Relaxed surfaces of Si2FeLi (Fm-3m)

Miller indices refer to the conventional cell with roughly a = 5.6 Å. A slab's termination, or an adsorbate's site, needn't be the most stable one. Unless it was free, the lattice is the bulk crystal's, which may come from another functional.

A (111) slab (10 Fe, 10 Li and 20 Si atoms), relaxed in r2SCAN:
40
Lattice="3.925 0 0 0 6.7983 0 0 0 30.1638" pbc="T T F"
Li 0 2.253 6.804
Si 1.963 1.034 7.959
Si 0 4.593 7.962
Fe 1.963 3.358 8.636
Fe 0 0.016 8.723
Si 1.963 5.628 9.326
Si 0 2.285 9.476
Li 1.963 1.094 10.308
Li 0 4.568 10.33
Si 1.963 3.392 11.019
Si 0 0.01 11.083
Fe 0 2.282 11.888
Fe 1.963 5.653 11.878
Si 1.963 1.126 12.683
Si 0 4.54 12.698
Li 0 0.006 13.486
Li 1.963 3.394 13.455
Si 0 2.271 14.285
Si 1.963 5.662 14.287
Fe 1.963 1.133 15.082
Fe 0 4.532 15.082
Si 1.963 3.403 15.876
Si 0 6.794 15.878
Li 0 2.26 16.677
Li 1.963 5.67 16.709
Si 1.963 1.14 17.481
Si 0 4.524 17.466
Fe 1.963 3.412 18.285
Fe 0 6.783 18.276
Si 0 2.256 19.081
Si 1.963 5.672 19.145
Li 0 4.496 19.834
Li 1.963 1.172 19.856
Si 0 6.779 20.688
Si 1.963 3.436 20.838
Fe 0 2.25 21.441
Fe 1.963 5.706 21.527
Si 1.963 1.232 22.205
Si 0 4.472 22.202
Li 0 0.013 23.359

A (111) slab (5 Fe, 5 Li and 10 Si atoms), relaxed in r2SCAN with the first 8 atoms held:
20
Lattice="3.925 0 0 -1.9625 3.3992 0 0 0 29.3626" pbc="T T F"
Fe 0 2.266 11.877
Si 1.963 1.133 12.678
Li 0 0 13.48
Si 0 2.266 14.281
Fe 1.963 1.133 15.082
Si 0 0 15.883
Li 0 2.266 16.684
Si 1.963 1.133 17.485
Li 0 2.266 6.84
Si 1.963 1.133 8.02
Fe 0 0 8.633
Si 0 2.266 9.46
Li 1.963 1.133 10.345
Si 0 0 11.049
Fe 0 0 18.278
Si 0 2.266 19.082
Li 1.963 1.133 19.848
Si 0 0 20.866
Fe 0 2.266 21.422
Si 1.963 1.133 22.198

A (110) slab (7 Fe, 7 Li and 14 Si atoms), relaxed in r2SCAN:
28
Lattice="3.925 0 0 0 5.5508 0 0 0 25.9151" pbc="T T F"
Li 0 2.775 5.862
Fe 0 0 7.121
Si 1.963 1.412 7.119
Si 1.963 4.139 7.119
Si 0 1.443 8.905
Si 0 4.107 8.905
Li 1.963 0 9.078
Fe 1.963 2.775 9.105
Li 0 2.775 10.935
Fe 0 0 11.013
Si 1.963 1.385 11.015
Si 1.963 4.166 11.015
Li 1.963 0 12.958
Si 0 1.417 12.958
Fe 1.963 2.775 12.958
Si 0 4.134 12.958
Fe 0 0 14.903
Si 1.963 1.385 14.9
Si 1.963 4.166 14.9
Li 0 2.775 14.98
Li 1.963 0 16.837
Fe 1.963 2.775 16.81
Si 0 1.443 17.01
Si 0 4.107 17.01
Fe 0 0 18.794
Si 1.963 1.412 18.797
Si 1.963 4.139 18.797
Li 0 2.775 20.053

A (331) slab (18 Fe, 18 Li and 36 Si atoms), relaxed in r2SCAN:
72
Lattice="3.925 0 0 0 17.1088 0 0 0 25.601" pbc="T T F"
Li 0 2.689 6.858
Li 0 14.103 7.088
Li 1.963 5.653 7.209
Si 1.963 1.178 7.57
Si 0 9.948 7.551
Fe 0 17.028 7.821
Fe 1.963 8.585 8.037
Si 0 7.237 8.1
Si 1.963 15.707 8.133
Si 0 4.528 8.675
Si 1.963 13.22 8.668
Fe 1.963 3.151 8.899
Fe 0 11.888 8.919
Si 1.963 10.621 9.012
Si 0 1.742 9.284
Li 0 9.011 9.709
Li 1.963 0.354 9.815
Si 1.963 7.405 9.909
Si 0 16.087 9.872
Si 1.963 4.908 10.437
Fe 0 6.21 10.36
Si 0 13.593 10.466
Fe 1.963 14.916 10.476
Li 0 3.597 10.865
Li 1.963 12.262 10.859
Si 0 10.901 11.133
Si 1.963 2.264 11.172
Fe 1.963 9.449 11.287
Fe 0 0.867 11.538
Si 0 8.055 11.842
Li 1.963 6.637 12.146
Si 1.963 16.646 12.065
Li 0 15.286 12.192
Si 0 5.364 12.534
Si 1.963 13.989 12.629
Fe 1.963 4.052 12.8
Fe 0 12.606 12.8
Si 1.963 11.224 12.972
Si 0 2.74 13.067
Li 0 9.926 13.409
Li 1.963 1.467 13.455
Si 1.963 8.567 13.536
Si 0 0.049 13.759
Fe 0 7.237 14.063
Fe 1.963 15.764 14.314
Si 1.963 5.84 14.429
Si 0 14.312 14.468
Li 0 4.507 14.736
Li 1.963 12.951 14.742
Fe 1.963 10.297 15.125
Si 0 11.62 15.135
Fe 0 1.894 15.241
Si 1.963 3.196 15.164
Si 1.963 0.699 15.692
Si 0 9.126 15.729
Li 1.963 7.751 15.786
Li 0 16.202 15.892
Si 0 6.362 16.317
Si 1.963 14.591 16.589
Fe 1.963 4.953 16.702
Fe 0 13.325 16.682
Si 0 3.576 16.926
Si 1.963 11.993 16.933
Si 0 0.868 17.501
Si 1.963 9.505 17.468
Fe 1.963 16.628 17.564
Fe 0 8.185 17.78
Si 1.963 6.926 18.031
Si 0 15.265 18.05
Li 1.963 2.452 18.392
Li 0 11.109 18.513
Li 0 5.415 18.743

A (210) slab (18 Fe, 18 Li and 36 Si atoms), relaxed in r2SCAN:
72
Lattice="5.5508 0 0 0 12.412 0 0 0 25.3108" pbc="T T F"
Li 0.083 5.685 6.525
Li 2.693 11.891 6.525
Li 1.21 2.08 6.985
Li 1.566 8.286 6.985
Si 4.159 1.528 7.315
Si 4.168 7.734 7.315
Fe 2.961 5.923 7.811
Fe 5.365 12.129 7.811
Si 1.305 4.374 8.386
Si 1.47 10.58 8.386
Si 4.456 4.323 8.453
Si 3.87 10.529 8.453
Fe 2.899 2.648 8.86
Fe 5.427 8.854 8.86
Si 1.375 0.679 9.277
Si 1.4 6.885 9.277
Si 4.118 0.598 9.518
Si 4.208 6.804 9.518
Li 2.797 4.953 10.246
Li 5.529 11.159 10.246
Fe 0.127 5.031 10.359
Fe 2.648 11.237 10.359
Si 1.322 3.023 10.623
Si 1.453 9.229 10.623
Si 4.297 3.047 10.708
Si 4.029 9.253 10.708
Fe 0.059 1.152 11.29
Li 2.738 1.224 11.272
Li 0.038 7.43 11.272
Fe 2.717 7.358 11.29
Si 4.204 5.637 12.143
Si 4.123 11.843 12.143
Si 1.429 5.591 12.206
Si 1.347 11.797 12.206
Li 0.05 3.724 12.655
Fe 2.925 3.724 12.655
Li 2.725 9.93 12.655
Fe 5.401 9.93 12.655
Si 1.429 1.857 13.105
Si 1.347 8.063 13.105
Si 4.204 1.81 13.168
Si 4.123 8.016 13.168
Li 0.038 0.017 14.039
Fe 2.717 0.089 14.021
Li 2.738 6.223 14.039
Fe 0.059 6.295 14.021
Si 4.297 4.4 14.603
Si 4.029 10.606 14.603
Si 1.322 4.425 14.688
Si 1.453 10.631 14.688
Fe 0.127 2.417 14.951
Fe 2.648 8.623 14.951
Li 2.797 2.495 15.065
Li 5.529 8.701 15.065
Si 4.208 0.643 15.793
Si 4.118 6.849 15.793
Si 1.4 0.562 16.034
Si 1.375 6.768 16.034
Fe 2.899 4.8 16.451
Fe 5.427 11.006 16.451
Si 1.305 3.074 16.925
Si 4.456 3.124 16.857
Si 1.47 9.28 16.925
Si 3.87 9.33 16.857
Fe 2.961 1.524 17.5
Fe 5.365 7.73 17.5
Si 4.159 5.919 17.996
Si 4.168 12.125 17.996
Li 1.21 5.367 18.326
Li 1.566 11.573 18.326
Li 0.083 1.762 18.786
Li 2.693 7.968 18.786
